Relaxed crystal structures

SrRhAl4Si2 (P4/mmm), no spin, relaxed in r2SCAN:
{"group": "P4/mmm", "cell": {"a": 4.2, "c": 8.327}, "sites": [["Sr", "1a", 0, 0, 0], ["Rh", "1b", 0, 0, 0.5], ["Si", "2h", 0.5, 0.5, 0.1442], ["Al", "4i", 0, 0.5, 0.3341]]}

EuRh4As3 (P4/mmm), relaxed in r2SCAN:
{"group": "P4/mmm", "cell": {"a": 4.044, "c": 8.6}, "sites": [["Eu", "1a", 0, 0, 0], ["As", "1b", 0, 0, 0.5], ["As", "2h", 0.5, 0.5, 0.176], ["Rh", "4i", 0, 0.5, 0.3316]]}

CaRh4As3 (P4/mmm), relaxed in r2SCAN:
{"group": "P4/mmm", "cell": {"a": 4.084, "c": 8.093}, "sites": [["Ca", "1a", 0, 0, 0], ["As", "1b", 0, 0, 0.5], ["As", "2h", 0.5, 0.5, 0.1609], ["Rh", "4i", 0, 0.5, 0.3215]]}

NaRh4As3 (P4/mmm), no spin, relaxed in r2SCAN:
{"group": "P4/mmm", "cell": {"a": 4.044, "c": 8.172}, "sites": [["Na", "1a", 0, 0, 0], ["As", "1b", 0, 0, 0.5], ["As", "2h", 0.5, 0.5, 0.1611], ["Rh", "4i", 0, 0.5, 0.3213]]}

SrRh4SbAs2 (P4/mmm), no spin, relaxed in r2SCAN:
{"group": "P4/mmm", "cell": {"a": 4.121, "c": 9.014}, "sites": [["Sr", "1a", 0, 0, 0], ["Sb", "1b", 0, 0, 0.5], ["As", "2h", 0.5, 0.5, 0.1796], ["Rh", "4i", 0, 0.5, 0.3186]]}

EuRh4SbAs2 (P4/mmm), relaxed in r2SCAN:
{"group": "P4/mmm", "cell": {"a": 4.162, "c": 8.441}, "sites": [["Eu", "1a", 0, 0, 0], ["Sb", "1b", 0, 0, 0.5], ["As", "2h", 0.5, 0.5, 0.1625], ["Rh", "4i", 0, 0.5, 0.3098]]}

SrRh4BiAs2 (P4/mmm), relaxed in r2SCAN:
{"group": "P4/mmm", "cell": {"a": 4.125, "c": 9.306}, "sites": [["Sr", "1a", 0, 0, 0], ["Bi", "1b", 0, 0, 0.5], ["As", "2h", 0.5, 0.5, 0.174], ["Rh", "4i", 0, 0.5, 0.3038]]}

SrRh4SnAs2 (P4/mmm), no spin, relaxed in r2SCAN:
{"group": "P4/mmm", "cell": {"a": 4.196, "c": 8.509}, "sites": [["Sr", "1a", 0, 0, 0], ["Sn", "1b", 0, 0, 0.5], ["As", "2h", 0.5, 0.5, 0.1717], ["Rh", "4i", 0, 0.5, 0.3086]]}
